Relaxed surfaces of SrPtAl4Si2 (P4/mmm)

Miller indices refer to the conventional cell with roughly a = 4.3 Å, c = 8.2 Å. A slab's termination, or an adsorbate's site, needn't be the most stable one. Unless it was free, the lattice is the bulk crystal's, which may come from another functional.

A (001) slab (16 Al, 4 Pt, 8 Si and 4 Sr atoms), relaxed in r2SCAN:
32
Lattice="6.051 0 0 0 6.051 0 0 0 31.6905" pbc="T T F"
Sr 0 0 7.805
Si 3.025 0 8.824
Si 0 3.025 8.824
Al 1.555 1.555 10.331
Al 4.496 1.555 10.331
Al 1.555 4.496 10.331
Al 4.496 4.496 10.331
Pt 0 0 11.748
Pt 3.025 3.025 11.852
Al 1.497 1.497 13.121
Al 4.554 1.497 13.121
Al 1.497 4.554 13.121
Al 4.554 4.554 13.121
Si 3.025 0 14.653
Si 0 3.025 14.653
Sr 3.025 3.025 15.811
Sr 0 0 15.879
Si 3.025 0 17.037
Si 0 3.025 17.037
Al 1.529 1.529 18.57
Al 4.522 1.529 18.57
Al 1.529 4.522 18.57
Al 4.522 4.522 18.57
Pt 0 0 19.838
Pt 3.025 3.025 19.942
Al 1.47 1.47 21.359
Al 4.581 1.47 21.359
Al 1.47 4.581 21.359
Al 4.581 4.581 21.359
Si 3.025 0 22.867
Si 0 3.025 22.867
Sr 3.025 3.025 23.885

A (001) slab (8 Al, 2 Pt, 4 Si and 2 Sr atoms), relaxed in r2SCAN with the first 5 atoms held:
16
Lattice="4.2787 0 0 0 4.2787 0 0 0 30.5045" pbc="T T F"
Al 2.139 0 13.147
Al 0 2.139 13.147
Si 2.139 2.139 14.659
Sr 0 0 15.845
Si 2.139 2.139 17.031
Sr 0 0 7.933
Si 2.139 2.139 8.8
Al 2.139 0 10.407
Al 0 2.139 10.407
Pt 0 0 11.77
Al 2.139 0 18.581
Al 0 2.139 18.581
Pt 0 0 19.884
Al 2.139 0 21.427
Al 0 2.139 21.427
Si 2.139 2.139 22.825

A (102) slab (16 Al, 4 Pt, 8 Si and 4 Sr atoms), relaxed in r2SCAN:
32
Lattice="4.2787 0 0 0 11.8141 0 0 0 26.2412" pbc="T T F"
Al 2.139 4.478 7.968
Si 2.139 1.952 8.055
Al 0 7.956 8.297
Sr 0 11.498 8.582
Pt 0 5.548 8.764
Al 0 3.017 9.126
Si 2.139 9.108 9.184
Al 2.139 6.577 9.709
Al 2.139 1.629 10.591
Si 2.139 10.772 10.946
Al 0 4.977 11.158
Pt 0 2.527 11.715
Sr 0 8.453 11.696
Al 0 0.032 12.063
Si 2.139 6.057 12.251
Al 2.139 3.449 12.692
Al 2.139 10.299 13.55
Si 2.139 7.691 13.99
Al 0 1.902 14.179
Sr 0 5.295 14.545
Pt 0 11.221 14.526
Al 0 8.771 15.083
Si 2.139 2.976 15.295
Al 2.139 0.305 15.65
Al 2.139 7.171 16.532
Si 2.139 4.64 17.057
Al 0 10.731 17.116
Pt 0 8.2 17.477
Sr 0 2.25 17.659
Al 0 5.792 17.945
Si 2.139 11.796 18.187
Al 2.139 9.27 18.273
